Relaxed structures: In0.4375Ga0.5625As0.9375Sb0.0625/Al0.75Ga0.25As0.375Sb0.625 on InP(001)

Each layer is strained to the substrate's lattice, and an alloy is one quasirandom cell.

A superlattice of the two layers (Al17As34Ga19In12Sb14), relaxed in r2SCAN:
96
Lattice="8.3226 0 0 0 8.3226 0 0 0 35.685" pbc="T T T"
In 0.001 4.202 0.61
In 0.03 8.279 0.651
Ga 4.157 4.217 0.768
In 4.133 8.279 0.858
As 2.143 4.261 2.181
As 6.177 4.251 2.164
As 6.3 8.221 2.298
As 2.02 8.215 2.359
In 2.081 2.127 3.724
In 6.244 2.114 3.705
Ga 2.088 6.186 3.736
Ga 6.237 6.195 3.689
As 8.301 6.123 5.081
As 4.187 6.227 5.131
As 4.168 2.072 5.282
As 8.318 2.182 5.278
Ga 4.181 4.176 6.572
Ga 8.299 4.209 6.631
Ga 4.181 8.289 6.583
In 8.297 8.26 6.642
As 2.107 4.238 7.927
As 6.21 4.159 8.012
As 2.212 8.232 8.034
As 6.105 0.007 8.121
Ga 2.22 6.196 9.39
Ga 6.115 6.205 9.401
In 2.111 2.111 9.497
Ga 6.189 2.125 9.498
Sb 0.007 6.241 10.772
As 8.212 2.084 10.92
As 4.168 6.127 10.895
As 4.252 2.196 11.038
In 4.192 8.273 12.425
In 8.284 0.026 12.532
In 8.303 4.138 12.537
Ga 4.18 4.215 12.47
As 2.197 4.242 13.96
As 6.125 4.262 14.004
As 2.112 8.239 14.004
As 6.202 8.226 14.095
Ga 2.113 6.241 15.435
In 2.144 2.081 15.464
In 6.182 2.109 15.514
Ga 6.211 6.217 15.51
As 0.028 6.236 16.825
As 4.133 6.252 16.927
As 0.022 2.081 16.98
As 4.14 2.076 17.135
Ga 0.074 4.194 18.245
Al 0.017 8.292 18.272
Ga 4.073 4.21 18.372
Al 4.152 8.283 18.404
As 2.03 8.295 19.718
As 6.302 8.288 19.708
As 2.02 4.185 19.75
Sb 6.288 4.188 19.797
Ga 1.993 2.07 21.099
Al 1.969 6.254 21.132
Al 6.369 1.939 21.193
Al 6.371 6.38 21.258
As 0.045 2.037 22.645
Sb 4.141 2.033 22.626
As 0.052 6.284 22.687
Sb 4.129 6.287 22.654
Al 0.02 4.151 23.994
Al 0.112 0.01 24.117
Al 4.164 4.154 24.166
Al 4.032 0.006 24.292
As 2.029 0.007 25.689
Sb 6.275 0.003 25.685
Sb 2.044 4.155 25.697
Sb 6.298 4.164 25.679
Ga 2.059 1.973 27.183
Al 2.06 6.365 27.175
Al 6.254 2.085 27.282
Al 6.26 6.244 27.297
Sb 0.038 2.031 28.83
Sb 4.117 2.043 28.818
Sb 4.117 6.285 28.837
Sb 0.044 6.296 28.856
Ga 0.122 4.149 30.328
Ga 4.032 4.154 30.368
Al 0.009 0.016 30.515
Al 4.155 0.013 30.512
Sb 6.264 4.148 31.794
As 2.049 4.152 31.85
As 2.075 0.018 31.894
As 6.251 0.022 31.886
Al 2.003 6.236 33.224
Ga 2.025 2.097 33.292
Al 6.329 6.323 33.292
Al 6.33 2.008 33.353
As 0.027 2.063 34.747
As 0.023 6.259 34.661
Sb 4.147 6.19 34.76
Sb 4.152 2.143 34.865
